Relaxed surfaces of Hf2MgLuN4 (Imma)

Miller indices refer to the conventional cell with roughly a = 6.4 Å, b = 6.4 Å, c = 9.1 Å. A slab's termination, or an adsorbate's site, needn't be the most stable one. Unless it was free, the lattice is the bulk crystal's, which may come from another functional.

A (110) slab (12 Hf, 6 Lu, 6 Mg and 24 N atoms), relaxed in PBEsol:
48
Lattice="6.405 0 0 0.0022 6.405 0 0 0 26.6501" pbc="T T F"
N 6.31 3.203 7.641
N 3.276 0 7.699
N 3.281 3.201 7.665
Lu 1.609 4.792 7.655
N 6.322 6.403 7.733
Mg 1.621 1.629 7.763
Hf 4.783 1.62 7.785
Hf 4.789 4.784 7.802
N 4.79 1.563 9.854
N 1.624 4.853 9.902
N 4.797 4.852 9.876
Hf 0.028 0.006 9.956
Hf 3.173 0.006 9.969
N 1.619 1.545 9.975
Lu 0.037 3.201 9.975
Mg 3.194 3.209 9.956
N 3.18 6.385 12.141
Hf 1.607 1.603 12.22
Lu 4.81 1.609 12.209
N 0.041 3.225 12.235
N 3.159 3.218 12.211
Hf 1.61 4.799 12.213
Mg 4.814 4.808 12.21
N 0.057 6.392 12.158
Mg 0.006 0.003 14.44
Lu 3.205 0.005 14.441
N 1.597 1.657 14.439
Hf 0.016 3.206 14.437
Hf 3.212 3.208 14.43
N 1.591 4.775 14.415
N 4.835 1.637 14.509
N 4.829 4.76 14.492
Mg 1.606 1.622 16.694
Hf 4.809 1.641 16.681
N 3.271 3.196 16.675
N 6.368 3.192 16.748
Lu 1.615 4.779 16.675
Hf 4.81 4.787 16.694
N 3.252 0.025 16.796
N 6.367 0.02 16.774
Hf 0.031 0.027 18.848
Hf 3.195 0.032 18.865
Mg 3.186 3.194 18.887
N 4.819 4.9 18.917
N 1.614 1.535 18.985
N 4.816 1.539 18.951
Lu 0.023 3.207 18.995
N 1.613 4.91 19.009

A (001) slab (12 Hf, 6 Lu, 6 Mg and 24 N atoms), relaxed in PBEsol with the first 16 atoms held:
48
Lattice="6.3989 0 0 0 6.4133 0 0 0 26.6341" pbc="T T F"
N 3.199 0.061 12.148
N 3.199 3.146 12.148
N 0 0.061 12.2
Hf 1.6 1.603 12.174
Hf 4.799 1.603 12.174
N 0 3.146 12.2
Lu 1.6 4.81 12.174
Lu 4.799 4.81 12.174
Hf 0 0 14.438
Mg 3.199 0 14.438
N 1.55 1.603 14.391
N 4.849 1.603 14.391
Hf 0 3.207 14.438
Mg 3.199 3.207 14.438
N 1.55 4.81 14.486
N 4.849 4.81 14.486
N 0 3.286 7.634
N 0 6.334 7.634
Lu 1.585 1.603 7.687
Lu 4.814 1.603 7.687
N 3.199 3.281 7.682
N 3.199 6.339 7.682
Hf 1.575 4.81 7.799
Hf 4.823 4.81 7.799
Mg 0 0.025 9.938
Hf 3.199 0.023 9.945
N 1.634 1.603 9.912
N 4.765 1.603 9.912
Mg 0 3.182 9.938
Hf 3.199 3.183 9.945
N 1.629 4.81 9.852
N 4.77 4.81 9.852
Lu 1.582 1.603 16.685
Lu 4.817 1.603 16.685
N 0 3.27 16.678
Hf 1.574 4.81 16.702
Hf 4.825 4.81 16.702
N 0 6.35 16.678
N 3.199 3.262 16.786
N 3.199 6.358 16.786
Mg 0 0.01 18.934
Hf 3.199 0.011 18.897
Mg 0 3.197 18.934
Hf 3.199 3.196 18.897
N 1.682 4.81 18.913
N 4.717 4.81 18.913
N 1.696 1.603 18.986
N 4.703 1.603 18.986
